Relaxed structures: BaTl on amorphous HfO2

The learned potential PET-MAD made the oxide and the electrode by melting and quenching. DFT then relaxed the atoms toward forces of 0.1 eV/Å.

A periodic stack of oxide and electrode (Ba13Hf42O84Tl13), relaxed in r2SCAN:
152
Lattice="10.5 0 0 0 10.5 0 0 0 24.982" pbc="T T T"
O 8.904 2.742 0.187
Hf 4.002 5.437 0.242
Hf 5.401 10.277 0.334
O 1.313 1.842 0.775
O 7.001 8.827 0.858
Hf 6.971 6.702 1.033
O 0.356 7.482 1.203
O 9.11 0.474 1.644
O 3.498 3.935 1.62
O 0.64 4.277 1.587
O 5.561 5.42 1.629
O 4.527 9.107 1.724
O 3.13 6.513 1.8
Hf 10.414 9.341 2.034
O 6.126 0.711 2.055
O 8.678 6.101 2.246
Hf 2.019 2.879 2.389
O 1.826 9.788 2.432
Hf 0.137 5.931 2.568
Hf 3.187 8.281 2.921
Hf 6.861 9.317 2.906
O 6.563 7.324 2.983
O 8.837 8.553 3.042
Hf 4.271 5.088 3.267
O 3.164 1.489 3.444
Hf 9.088 1.569 3.417
O 5.523 3.411 3.588
Hf 5.168 1.428 3.662
O 0.498 2.357 3.715
O 1.156 7.373 3.67
O 10.314 10.365 3.908
O 2.442 4.29 3.956
O 7.74 0.328 4.192
O 8.168 3.189 4.153
Hf 8.204 6.855 4.226
O 5.196 9.888 4.177
O 4.067 6.923 4.264
O 9.854 5.401 4.419
Hf 1.665 0.425 4.579
O 2.61 9.178 4.834
O 7.31 8.619 5.135
O 6.907 5.788 5.331
O 4.506 4.686 5.383
Hf 9.763 3.597 5.535
Hf 6.483 3.793 5.47
O 5.779 1.615 5.602
Hf 1.121 7.925 5.603
O 9.576 1.546 5.71
O 9.568 7.79 5.72
Hf 9.061 9.917 5.655
Hf 2.744 3.536 5.898
Hf 6.025 9.875 6.027
O 2.43 1.59 6.059
Hf 4.309 6.622 6.294
O 0.624 9.822 6.28
O 0.973 4.012 6.577
O 2.38 6.865 6.702
O 8.28 3.959 6.753
O 5.199 8.302 6.92
O 7.703 10.305 7.099
Ba 7.74 6.593 7.846
Tl 4.779 4.223 8.258
Ba 1.672 0.579 8.378
Ba 7.735 2.138 8.526
Ba 1.621 5.332 8.904
Tl 0.013 8.042 10.1
Tl 4.237 2.863 10.933
Tl 8.514 5.061 11.034
Ba 6.008 9.917 11.102
Tl 9.384 0.012 11.275
Tl 2.525 9.772 11.596
Ba 0.73 2.682 12.316
Tl 7.435 2.514 12.441
Ba 4.439 6.29 12.444
Tl 8.075 7.53 12.639
Tl 0.674 6.248 12.769
Tl 7.743 10.327 14.064
Ba 4.376 1.433 14.181
Tl 8.703 4.854 14.365
Ba 0.553 9.372 14.35
Tl 5.474 4.739 15.492
Ba 1.881 4.812 15.933
Tl 1.773 1.306 16.52
Ba 7.959 7.726 16.506
Ba 8.52 2.139 16.564
Ba 4.061 8.273 17.137
O 6.041 1.448 17.922
Hf 4.461 2.657 18.106
O 8.657 10.32 18.159
O 6.271 8.763 18.402
O 0.307 4.75 18.52
O 3.141 4.302 18.662
O 7.907 6.439 18.783
Hf 1.414 3.124 18.992
O 4.957 6.647 18.964
Hf 6.86 0.046 19.068
Hf 10.447 10.33 19.052
O 3.184 1.788 19.441
O 10.356 1.84 19.411
O 5.579 3.788 19.625
O 1.918 9.708 19.571
Hf 9.51 5.699 19.704
O 10.177 8.221 19.834
Hf 6.58 7.418 19.969
Hf 4.174 5.281 20.134
O 8.798 3.923 20.364
O 5.271 0.127 20.549
O 7.603 1.384 20.457
Hf 1.58 7.952 20.644
Hf 3.322 0.205 20.721
O 2.455 6.15 20.733
O 7.377 9.223 20.824
Hf 6.973 3.229 20.916
O 10.012 0.059 21.085
O 1.206 3.254 21.054
O 8.208 6.803 21.334
O 0.099 6.015 21.42
O 3.32 8.744 21.429
Hf 9.947 2.132 21.474
O 5.274 6.783 21.515
Hf 9.215 8.672 21.809
O 3.661 4.145 21.858
Hf 6.733 0.34 22.258
O 5.689 2.196 22.292
Hf 1.659 4.878 22.287
O 0.781 8.527 22.329
O 2.767 1.035 22.457
O 7.237 4.465 22.47
O 8.209 2.047 22.686
O 10.06 3.864 22.818
Hf 8.969 5.683 22.962
Hf 4.326 7.821 22.987
O 8.357 9.948 23.132
Hf 3.945 2.675 23.238
O 5.427 9.556 23.311
O 0.205 1.471 23.483
O 2.824 6.435 23.605
O 9.372 7.56 23.587
O 2.257 3.657 23.94
Hf 7.149 3.323 24.129
O 0.453 5.612 24.083
Hf 0.919 7.66 24.242
O 2.631 8.974 24.249
Hf 1.935 0.379 24.313
O 5.155 3.795 24.426
O 6.848 1.089 24.469
O 5.326 6.874 24.538
Hf 9.022 0.726 24.564
Hf 0.304 3.432 24.706
O 7.882 5.266 24.712
O 3.848 1.075 24.79
O 0.169 9.771 24.93

A periodic stack of oxide and electrode (Ba13Hf42O84Tl13), relaxed in r2SCAN:
152
Lattice="10.5 0 0 0 10.5 0 0 0 24.9896" pbc="T T T"
O 9.732 7.247 0.12
O 4.548 1.303 0.317
O 7.376 2.044 0.325
Hf 7.809 10.498 0.341
Hf 2.833 7.148 0.506
O 1.476 5.548 0.617
O 9.648 9.615 0.884
O 10.478 2.707 1.342
O 3.807 8.876 1.435
Hf 5.719 8.039 1.458
O 2.427 0.552 1.665
Hf 0.217 0.786 1.673
O 5.549 3.444 1.658
O 7.202 6.564 1.746
O 4.254 6.343 1.783
O 6.466 9.913 1.75
O 2.939 3.341 1.857
O 1.482 7.981 1.915
Hf 1.029 4.17 2.149
Hf 10.081 7.462 2.2
O 8.587 0.891 2.3
Hf 4.085 1.691 2.322
Hf 7.429 2.61 2.332
O 10.165 5.596 2.686
Hf 4.301 4.7 2.836
Hf 2.529 9.3 3.107
O 6.149 1.48 3.272
O 8.605 8.313 3.352
O 0.807 10.494 3.485
O 8.333 3.784 3.595
O 5.838 8.289 3.573
O 2.428 5.143 3.678
Hf 7.226 10.103 3.718
O 3.803 0.237 3.794
O 0.691 2.982 3.964
O 3.909 2.872 4.157
O 5.744 5.141 4.162
Hf 7.184 6.782 4.203
O 0.605 7.765 4.377
O 3.366 8.046 4.559
O 8.855 0.06 4.87
Hf 0.222 1.056 5.226
Hf 2.225 3.613 5.191
Hf 9.322 4.282 5.217
O 8.821 6.427 5.302
O 6.024 10.468 5.345
Hf 1.991 6.668 5.372
Hf 9.494 8.64 5.359
Hf 4.287 1.125 5.606
Hf 5.153 8.606 5.588
O 0.751 4.973 5.82
O 2.186 1.704 5.944
O 9.676 2.491 6.138
O 5.924 6.792 6.062
Hf 5.556 4.582 6.229
O 3.451 4.964 6.184
O 0.343 9.905 6.298
O 7.606 4.312 6.361
O 5.277 2.599 6.527
O 3.954 9.934 6.648
O 2.021 7.302 7.17
Ba 7.567 1.718 7.529
Ba 8.016 6.535 8.008
Ba 1.953 9.601 8.24
Ba 2.569 5.47 8.852
Tl 5.909 4.543 9.856
Tl 8.708 0.31 10.838
Tl 9.939 7.821 11.089
Tl 5.656 1.204 11.242
Ba 6.145 8.128 11.475
Tl 2.633 8.023 11.569
Ba 1.846 0.904 12.21
Ba 8.675 3.587 12.176
Tl 1.098 5.346 12.567
Ba 4.318 4.248 12.915
Tl 9.352 9.781 13.764
Tl 8.571 6.673 13.946
Tl 4.096 9.155 14.247
Tl 1.328 7.709 14.503
Ba 6.305 1.149 15.333
Tl 2.916 1.531 15.463
Tl 10.104 1.477 15.742
Tl 8.285 4.064 15.865
Ba 1.312 4.764 16.721
Ba 5.918 6.237 16.925
Ba 9.053 8.681 17.235
Ba 2.493 8.995 17.717
O 7.077 10.284 18.14
Hf 3.762 1.955 18.396
O 5.721 2.448 18.476
O 1.96 2.833 18.509
O 9.339 2.84 18.643
O 2.315 6.48 18.831
Hf 7.609 1.694 18.92
O 4.872 5.016 18.935
O 0.025 5.298 18.897
O 4.827 8.004 18.854
O 0.605 10.495 18.898
O 4 0.126 19.021
Hf 8.666 4.844 19.014
O 7.602 6.644 19.079
Hf 0.435 1.921 19.317
Hf 5.711 9.72 19.46
O 9.808 7.901 19.834
Hf 3.925 6.523 19.968
O 7.514 3.436 20.206
Hf 5.437 3.731 20.299
O 9.11 0.735 20.421
Hf 0.917 6.456 20.375
O 6.494 0.901 20.504
O 3.838 2.507 20.506
O 1.808 8.579 20.486
Hf 0.009 9.598 20.653
Hf 8.098 7.374 20.964
O 8.979 5.531 21.095
O 6.572 8.81 21.079
O 1.062 2.132 21.188
O 3.879 4.878 21.346
O 6.256 5.147 21.567
O 1.271 4.886 21.672
O 4.519 7.425 21.834
Hf 2.665 3.317 22.028
Hf 7.763 1.042 22.112
O 9.081 8.87 22.126
Hf 2.563 8.145 22.34
O 9.1 2.601 22.445
Hf 7.946 4.269 22.395
O 0.901 10.095 22.409
O 6.526 2.632 22.647
O 0.587 7.28 22.555
O 7.224 6.98 22.881
Hf 4.876 5.671 23.047
Hf 0.375 1.664 23.098
Hf 5.885 8.69 23.067
O 2.661 1.545 23.168
O 4.034 9.528 23.219
O 6.633 0.039 23.491
O 4.114 3.847 23.62
Hf 0.729 5.433 23.614
O 2.815 6.325 23.582
O 9.16 0.393 23.673
O 1.087 3.449 23.657
O 9.176 5.111 23.818
Hf 10.331 9.043 23.865
O 6.575 4.787 24.21
O 1.892 8.677 24.378
Hf 2.957 0.187 24.539
Hf 5.645 2.858 24.504
O 5.027 7.269 24.527
O 0.891 0.523 24.751
Hf 7.858 6.45 24.762
O 7.186 8.492 24.857

A periodic stack of oxide and electrode (Ba13Hf42O84Tl13), relaxed in r2SCAN:
152
Lattice="10.5 0 0 0 10.5 0 0 0 25.3832" pbc="T T T"
O 1.226 0.698 0.001
Hf 8.681 6.576 0.028
Hf 3.162 0.089 0.148
Hf 4.318 3.075 0.081
Hf 1.088 4.185 0.282
O 6.609 0.892 0.377
O 9.897 8.204 0.845
Hf 6.185 9.441 0.838
O 10.005 5.439 0.927
O 2.193 6 1.037
O 7.501 5.283 1.198
O 7.489 7.787 1.209
O 8.332 2.418 1.321
Hf 10.369 1.317 1.36
O 4.72 5.84 1.357
Hf 1.28 7.762 1.477
O 2.853 3.717 1.618
O 2.433 9.341 1.684
O 4.574 0.108 1.816
O 5.286 2.776 1.82
O 0.153 3.254 1.938
O 5.287 8.197 2.202
Hf 8.808 4.175 2.321
O 1.601 1.219 2.433
Hf 6.706 1.503 2.486
Hf 6.343 6.456 2.462
O 7.345 10.079 2.477
Hf 8.912 8.755 2.576
Hf 3.536 1.919 2.807
O 9.934 0.045 2.946
Hf 3.27 5.373 2.944
Hf 3.87 9.165 3.215
O 2.682 7.445 3.277
O 0.16 7.876 3.254
O 8.017 2.482 3.74
O 7.203 4.927 3.7
O 9.811 5 3.841
O 7.945 7.455 3.778
O 5.366 1.193 3.997
O 4.899 6.204 4.032
O 4.137 3.723 4.092
O 2.981 0.161 4.229
Hf 0.958 0.595 4.294
O 1.808 5.325 4.436
O 1.96 2.53 4.584
O 5.071 9.024 4.947
Hf 1.26 7.428 4.963
Hf 8.537 5.992 5.129
Hf 0.444 3.854 5.213
Hf 5.76 4.591 5.179
O 10.191 1.854 5.334
O 0.839 9.427 5.472
Hf 8.179 2.258 5.721
Hf 5.457 0.384 5.851
O 7.456 0.385 6.004
O 6.263 2.849 5.998
Hf 3.282 3.189 6.006
O 10.112 6.872 5.984
O 9.005 4.131 6.067
O 6.721 6.195 6.058
Hf 4.869 7.415 6.165
O 2.837 7.508 6.272
O 4.277 4.93 6.538
O 3.897 1.449 6.692
O 1.608 3.857 6.858
Ba 8.85 9.067 7.222
Ba 2.428 9.921 7.665
Tl 5.529 8.87 8.47
Ba 2.538 5.728 8.562
Tl 7.373 3.259 9.897
Tl 7.141 10.482 10.46
Ba 10.408 1.365 10.639
Tl 0.04 8.135 10.666
Tl 10.199 4.853 10.768
Ba 7.017 6.92 10.839
Tl 3.599 8.088 10.887
Ba 5.354 2.771 12.799
Tl 4.835 9.801 13.128
Ba 1.99 6.255 13.226
Tl 8.907 3.347 13.251
Tl 1.729 9.947 13.286
Tl 1.744 2.71 13.394
Ba 8.608 10.262 13.649
Tl 8.986 6.791 13.739
Tl 7.001 3.489 15.831
Tl 5.642 0.079 15.949
Ba 6.403 6.948 16.196
Ba 10.289 4.542 16.263
Ba 2.545 8.6 16.847
Ba 3.694 3.141 16.931
Ba 8.163 0.694 18.083
O 1.229 7.153 18.813
O 1.707 3.239 18.878
O 9.843 4.99 18.917
O 4.195 7.966 18.886
O 1.407 10.31 18.924
O 4.888 4.327 18.967
O 6.877 6.558 19.001
Hf 1.34 5.207 19.476
O 6.494 9.773 19.545
O 7.299 2.988 19.62
O 9.315 8.973 19.553
Hf 8.051 4.977 19.703
Hf 4.797 6.238 19.769
Hf 1.287 1.565 19.86
Hf 0.762 8.619 19.96
O 9.843 1.584 20.067
Hf 4.571 9.579 20.074
Hf 7.62 8.204 20.208
O 4.118 1.257 20.256
Hf 5.315 3.035 20.442
O 3.079 5.612 20.63
O 8.575 6.525 20.991
O 2.579 9.104 21.041
O 5.558 7.76 21.11
Hf 8.329 2.228 21.285
O 6.018 4.945 21.281
O 0.857 4.705 21.399
O 8.802 4.074 21.563
O 0.584 7.455 21.68
O 1.715 1.694 21.809
O 6.421 2.115 21.93
O 3.924 3.324 21.992
O 7.697 9.055 22.071
O 4.886 10.076 22.119
Hf 3.766 1.261 22.441
Hf 9.858 5.813 22.442
Hf 2.576 4.84 22.596
Hf 1.883 8.528 22.884
O 0.273 9.921 22.856
O 8.944 1.283 22.991
O 3.142 6.822 23.027
Hf 5.867 8.591 23.009
Hf 6.237 4.909 23.311
O 2.596 10.443 23.485
Hf 0.683 1.393 23.595
Hf 8.993 9.469 23.638
O 9.471 7.519 23.734
O 8.178 5.365 23.766
O 0.882 5.311 23.875
O 5.778 6.752 23.96
O 2.171 3.057 24.21
O 4.128 4.84 24.23
O 4.417 1.412 24.346
O 6.375 3.337 24.538
O 7.146 9.162 24.456
Hf 7.936 1.981 24.777
O 10.114 2.739 24.816
O 2.051 8.069 24.91
O 4.592 8.859 24.882
Hf 3.818 6.797 25.017
O 9.185 0.261 25.27

A periodic stack of oxide and electrode (Ba13Hf42O84Tl13), relaxed in r2SCAN:
152
Lattice="10.5 0 0 0 10.5 0 0 0 24.4142" pbc="T T T"
O 9.822 0.859 0.262
O 10.399 4.621 0.341
Hf 7.621 7.471 0.289
O 4.568 0.402 0.435
O 8.515 3.114 0.836
Hf 3.678 7.209 0.85
Hf 3.456 2.098 0.851
O 1.853 0.951 1.07
O 7.247 0.438 1.199
O 1.856 6.381 1.24
O 7.081 5.434 1.294
O 9.408 6.811 1.255
O 4.5 5.403 1.404
O 5.584 2.954 1.46
O 5.638 7.601 1.482
O 0.722 9.387 1.6
Hf 5.578 9.639 1.687
Hf 9.032 4.867 1.889
O 3.482 8.969 1.875
Hf 9.285 9.912 1.897
Hf 7.345 2.187 2.202
O 2.917 3.518 2.318
O 7.687 8.655 2.287
O 3.734 1.146 2.767
Hf 2.149 10.36 2.807
Hf 2.118 5.26 3.008
Hf 5.834 5.846 2.988
O 8.848 0.947 3.126
O 0.12 4.739 3.151
O 3.766 6.571 3.348
O 8.197 3.615 3.435
O 8.224 6.149 3.519
O 5.419 9.65 3.709
O 9.853 9.101 3.831
Hf 4.214 2.778 3.943
O 6.239 1.827 3.951
O 1.004 1.037 4.214
O 5.614 4.3 4.248
Hf 7.964 8.086 4.231
O 6.119 7.232 4.511
O 2.365 9.063 4.509
O 1.217 6.366 4.614
Hf 4.213 8.137 4.72
O 2.631 4.014 4.808
Hf 9.626 5.388 4.936
Hf 9.513 0.386 5.033
Hf 7.409 3.12 5.3
O 7.73 9.843 5.301
Hf 5.805 0.338 5.419
O 4.088 1.508 5.445
Hf 1.005 2.767 5.394
Hf 0.673 8.214 5.379
O 9.43 2.359 5.549
O 9.3 7.262 5.631
O 8.026 4.806 6.054
O 3.867 6.723 6.078
O 0.407 4.506 6.324
O 4.809 9.341 6.283
O 0.075 9.84 6.386
Hf 2.287 5.624 6.501
O 6.863 1.656 6.568
O 1.367 7.388 7.054
Ba 6.152 6.307 7.249
Ba 2.627 0.083 7.301
Tl 3.603 3.672 8.178
Ba 0.072 3.378 8.963
Ba 10.341 7.865 9.074
Ba 6.919 1.222 9.333
Tl 7.226 4.575 10.023
Tl 3.683 1.68 10.228
Tl 7.067 7.524 10.564
Tl 1.147 0.232 10.788
Ba 3.653 5.73 10.907
Tl 9.875 5.753 12.123
Tl 8.529 2.672 12.333
Tl 1.539 8.041 12.448
Ba 4.533 9.767 12.448
Tl 5.291 3.023 12.673
Ba 8.951 9.723 12.842
Ba 1.613 2.881 13.257
Tl 6.939 5.997 13.362
Tl 3.803 6.6 14.291
Tl 6.496 1.106 14.808
Ba 9.038 3.579 15.668
Ba 2.065 8.973 16.038
Ba 4.942 4.026 16.178
Tl 1.299 5.446 16.24
Ba 6.401 8.344 16.439
O 8.642 1.574 17.415
O 7.467 4.309 17.625
O 10.404 8.794 17.58
Hf 10.021 0.216 17.918
O 3.115 4.29 18.27
O 5.259 6.154 18.311
O 3.339 8.346 18.323
O 5.4 2.516 18.543
Hf 3.225 6.297 18.639
O 8.037 7.473 18.585
Hf 7.446 2.558 18.681
Hf 10.166 7.159 18.739
O 5.949 9.478 18.762
O 2.989 0.845 19.042
Hf 7.04 5.69 18.993
O 8.618 10.097 19.249
Hf 3.651 2.773 19.361
Hf 4.107 9.713 19.514
O 0.434 0.659 19.641
O 1.294 6.008 19.734
O 9.363 2.742 19.773
O 9.085 5.665 20.119
Hf 7.267 8.848 20.097
O 6.958 4.114 20.312
Hf 0.057 4.236 20.292
O 7.126 1.442 20.37
O 0.022 8.115 20.432
O 3.556 6.756 20.727
Hf 9.18 0.857 20.846
O 1.802 3.011 20.805
O 6.758 6.837 20.863
O 2.567 9.313 20.887
O 4.306 3.731 21.042
Hf 1.963 0.763 21.067
O 4.223 1.068 21.181
O 5.328 9.02 21.249
Hf 1.619 7.508 21.361
Hf 5.966 2.537 21.586
O 8.12 9.762 21.742
Hf 7.984 5.344 21.96
O 9.678 4.118 22.139
Hf 5.002 7.093 22.099
O 0.282 0.468 22.193
Hf 2.78 4.101 22.486
O 1.418 5.709 22.496
O 8.645 1.801 22.594
O 6.163 1.046 22.929
O 6.848 3.864 22.87
Hf 4.61 10.245 22.901
O 2.643 0.317 23.061
O 8.96 6.629 23.165
O 4.046 5.604 23.286
O 1.114 8.235 23.298
O 6.461 6.311 23.366
O 3.99 8.231 23.469
Hf 7.899 0.138 23.589
O 1.594 2.932 23.618
O 4.232 3.098 23.625
Hf 10.014 2.842 23.799
O 6.427 9.114 23.991
Hf 0.961 10.204 24.04
Hf 0.275 6.533 24.194
Hf 5.595 4.513 24.381
O 8.987 9.054 24.406

A periodic stack of oxide and electrode (Ba13Hf42O84Tl13), relaxed in r2SCAN:
152
Lattice="10.5 0 0 0 10.5 0 0 0 24.8888" pbc="T T T"
Hf 5.626 3.74 0.231
Hf 10.31 8.699 0.273
Hf 1.036 1.136 0.364
O 7.669 4.831 0.716
O 0.033 4.486 0.792
O 9.489 1.994 0.859
Hf 7.489 0.883 0.969
O 5.577 1.913 1.182
O 1.33 7.671 1.189
O 8.729 9.776 1.397
O 6.069 9.854 1.355
O 2.293 5.282 1.477
O 9.422 7.234 1.499
O 0.832 10.02 1.526
O 3.682 9.245 1.741
O 6.872 7.018 1.888
O 1.384 2.189 2.085
O 5.468 4.358 2.172
Hf 0.596 6.048 2.198
Hf 9.937 3.112 2.602
Hf 8.256 8.423 2.748
Hf 7.306 5.197 2.828
Hf 2.019 8.867 2.798
O 7.696 3.113 2.942
O 9.377 5.044 2.966
Hf 5.294 2.506 3.16
Hf 5.153 9.778 3.23
O 6.634 0.838 3.375
O 3.958 0.959 3.392
O 9.535 1.513 3.78
O 1.113 7.226 3.803
Hf 2.179 1.998 3.914
O 0.847 3.709 4.018
O 1.517 10.425 4.036
O 3.661 3.378 4.099
O 6.748 8.714 4.062
O 3.644 8.648 4.18
O 9.613 8.945 4.155
Hf 7.779 2.099 4.791
O 6.484 5.174 4.75
Hf 10.354 0.219 5.153
O 5.884 2.644 5.192
Hf 0.112 7.603 5.595
O 1.064 1.798 5.717
O 8.845 3.535 5.711
Hf 4.547 4.453 5.723
O 8.241 0.44 5.845
Hf 8.135 5.513 5.871
Hf 0.626 3.846 6.073
O 10.237 5.695 6.103
Hf 7.312 9.182 6.06
O 5.369 9.601 6.082
O 4.498 6.415 6.223
O 8.377 7.476 6.183
Hf 3.779 8.174 6.164
O 2.464 4.401 6.294
O 1.875 7.723 6.522
O 10.393 9.397 6.608
O 4.911 3.875 7.494
Ba 5.13 1.37 7.72
Ba 3.106 5.284 8.714
Ba 0.784 9.43 8.941
Tl 7.298 9.336 9.129
Tl 0.109 3.298 9.346
Tl 4.177 8.784 9.259
Ba 7.635 5.443 9.927
Tl 2.653 1.84 10.25
Tl 7.893 1.795 10.258
Tl 8.892 8.695 11.477
Tl 4.101 6.806 11.665
Ba 5.412 10.209 12.114
Ba 0.368 1.32 12.84
Ba 0.721 6.269 12.777
Tl 8.451 3.779 13.008
Ba 4.584 3.736 13.082
Tl 6.874 6.731 13.207
Tl 9.043 9.061 14.416
Tl 7.213 1.37 14.499
Tl 3.889 7.719 14.579
Tl 1.757 3.722 15.512
Ba 8.859 5.562 16.207
Ba 3.665 1.071 16.63
Ba 6.54 8.994 16.732
Ba 9.68 1.396 16.885
Ba 4.54 5.415 17.276
O 6.896 4.642 17.494
O 0.639 6.219 17.931
O 9.442 3.77 18.273
Hf 0.875 4.369 18.454
O 10.199 9.859 18.551
O 8.726 7.445 18.736
O 5.349 2.684 18.846
O 2.1 8.798 18.815
O 4.601 10.271 18.752
O 5.338 7.412 18.876
O 7.851 1.476 18.976
Hf 7.563 3.635 19
O 2.41 1.833 19.069
Hf 0.205 7.797 19.076
O 7.16 9.535 19.204
O 2.772 4.813 19.434
Hf 6.015 0.823 19.715
Hf 1.504 0.115 19.776
Hf 3.907 8.623 19.795
Hf 7.083 7.457 19.921
Hf 3.685 3.011 19.953
Hf 8.921 10.234 20.082
O 7.399 5.399 20.168
O 10.273 1.238 20.469
O 0.625 3.953 20.489
O 0.339 6.581 20.752
O 0.327 9.22 20.886
O 7.048 3.059 21.034
O 4.601 1.577 21.106
O 2.928 7.391 21.208
O 8.434 8.454 21.294
O 5.305 8.851 21.327
O 7.271 0.304 21.396
O 4.584 5.323 21.375
Hf 2.079 5.427 21.382
Hf 0.521 2.513 21.846
O 2.692 3.386 21.844
O 1.926 0.907 21.947
Hf 6.414 4.855 21.924
O 6.564 6.955 22.048
Hf 9.688 6.696 22.427
Hf 1.681 9.321 22.466
Hf 7.097 1.83 22.721
O 9.132 2.519 22.702
Hf 4.442 7.089 22.711
Hf 7.008 9.114 22.687
Hf 3.717 1.916 23.016
O 5.546 3.18 23.024
O 0.369 5.034 22.968
O 8.25 5.294 23.193
O 2.849 5.859 23.3
O 5.288 0.576 23.436
O 0.518 7.764 23.383
O 3.328 8.699 23.524
O 0.975 2.746 23.945
O 8.481 7.924 23.871
O 0.37 10.265 23.857
O 7.694 0.137 23.964
O 5.582 5.62 24.036
O 5.753 8.237 24.119
Hf 9.211 3.748 24.334
O 2.942 0.726 24.571
O 7.393 2.654 24.59
O 3.62 3.364 24.607
Hf 1.991 4.566 24.598
Hf 7.177 6.649 24.796
Hf 4.469 9.8 24.851

A periodic stack of oxide and electrode (Ba13Hf42O84Tl13), relaxed in r2SCAN:
152
Lattice="10.5 0 0 0 10.5 0 0 0 24.4856" pbc="T T T"
O 4.43 3.895 0.046
Hf 2.783 2.395 0.054
Hf 8.226 6.426 0.139
O 1.07 6.182 0.329
Hf 5.326 0.005 0.589
Hf 6.214 3.06 0.644
O 7.557 4.561 0.714
O 6.719 8.996 0.802
O 9.266 8.948 0.973
O 4.027 8.964 1.036
O 3.483 6.488 1.11
O 2.221 0.844 1.243
Hf 0.183 0.009 1.55
O 4.729 1.794 1.475
Hf 5.388 7.276 1.515
O 1.437 8.702 1.487
Hf 0.287 4.025 1.668
O 9.522 5.754 1.667
O 2.325 3.431 1.764
O 7.425 7.06 2.115
O 0.199 2.053 2.259
O 5.444 5.383 2.358
O 6.221 0.066 2.531
Hf 3.48 4.975 2.576
Hf 7.81 9.22 2.611
O 9.009 0.325 2.722
O 6.751 3.085 2.669
Hf 7.701 5.046 2.822
Hf 3.044 9.188 2.938
Hf 0.197 6.979 2.983
O 1.243 5.193 3.079
O 9.288 3.818 3.328
Hf 2.204 1.824 3.372
O 4.624 7.935 3.404
O 1.196 10.444 3.516
Hf 5.617 1.713 3.615
O 3.855 3.206 3.641
O 3.808 0.373 3.822
O 9.607 8.444 3.78
Hf 9.444 1.854 4.068
O 1.84 8.016 4.142
O 3.507 5.672 4.447
O 7.194 8.805 4.489
O 0.854 2.711 4.629
O 7 5.704 4.57
O 7.437 1.355 4.711
Hf 10.424 4.695 5.035
Hf 5.308 6.709 5.312
Hf 8.451 7.135 5.254
Hf 0.411 9.4 5.404
O 5.167 2.323 5.538
O 9.719 0.547 5.601
Hf 3.59 3.755 5.696
Hf 2.143 6.788 5.785
Hf 7.547 10.222 5.964
Hf 3.713 0.811 6.183
O 1.69 4.82 6.195
O 1.914 10.462 6.262
O 4.99 4.977 6.399
O 9.21 5.607 6.409
O 3.859 7.589 6.387
O 9.079 8.753 6.384
O 5.631 10.295 6.409
O 6.728 7.294 6.598
Ba 7.135 3.664 6.791
O 0.993 7.968 6.813
O 3.15 2.409 7.197
Ba 0.629 2.044 7.481
Ba 5.198 8.56 8.395
Ba 9.668 7.287 8.476
Tl 8.002 0.672 9.069
Tl 7.484 9.067 11.263
Tl 0.264 2.385 11.374
Tl 0.667 5.643 11.425
Ba 7.291 5.298 11.535
Tl 3.753 5.779 11.518
Ba 0.768 9.379 11.52
Ba 3.907 2.134 11.716
Tl 4.097 9.109 11.685
Tl 7.518 1.841 11.829
Tl 9.4 7.493 13.628
Tl 8.63 10.479 14.076
Tl 0.764 1.239 14.314
Ba 6.064 8.166 14.348
Ba 9.711 4.317 14.546
Tl 2.334 6.697 14.453
Tl 5.893 4.752 14.791
Tl 3.125 9.886 14.793
Ba 3.016 3.081 16.047
Ba 6.688 1.641 16.272
Ba 9.818 8.424 16.914
Hf 7.267 5.524 17.387
O 9.353 5.713 17.418
Ba 3.912 7.04 17.632
O 7.102 7.642 17.682
O 7.239 3.535 17.875
O 2.193 0.81 17.991
O 4.813 9.434 18.098
O 4.5 2.358 18.235
O 9.55 2.061 18.462
O 5.636 5.411 18.623
O 1.304 3.866 18.775
Hf 3.966 0.472 18.928
O 6.665 0.561 18.898
Hf 0.937 1.815 19.061
Hf 6.619 8.957 19.068
O 8.721 9.721 19.053
Hf 5.756 3.536 19.206
Hf 10.295 5.437 19.191
O 10.465 7.418 19.641
Hf 8.382 1.232 19.757
O 2.827 6.197 19.942
O 8.595 5 20
O 2.806 9.668 20.286
O 10.445 0.5 20.448
O 2.356 2.073 20.523
Hf 2.522 4.216 20.521
O 5.134 8.181 20.514
O 7.021 2.646 20.627
O 7.66 8.192 20.733
Hf 9.549 8.851 20.668
O 4.798 0.872 20.864
O 4.552 4.012 20.884
O 0.655 4.87 21.052
Hf 3.109 7.775 21.167
O 9.442 2.745 21.721
O 8.052 0.495 21.845
Hf 8.102 4.27 21.751
O 6.566 5.664 21.81
Hf 3.087 0.407 21.928
Hf 6.225 1.345 22.242
Hf 6.251 7.673 22.201
Hf 10.276 1.142 22.493
O 1.638 7.058 22.507
O 10.007 9.533 22.534
O 2.73 4.365 22.603
O 4.274 6.833 22.585
Hf 4.837 4.862 22.74
O 2.964 9.175 22.901
O 1.699 1.371 23.016
O 6.44 3.333 22.985
O 6.101 9.728 22.991
Hf 0.827 5.208 23.061
O 9.223 5.326 23.133
O 8.124 7.849 23.185
O 4.315 1.234 23.438
Hf 8.239 9.757 23.824
O 6.148 6.554 24.212
O 0.783 3.481 24.254
O 9.677 0.782 24.37
O 6.909 1.217 24.365
Hf 2.364 7.715 24.398
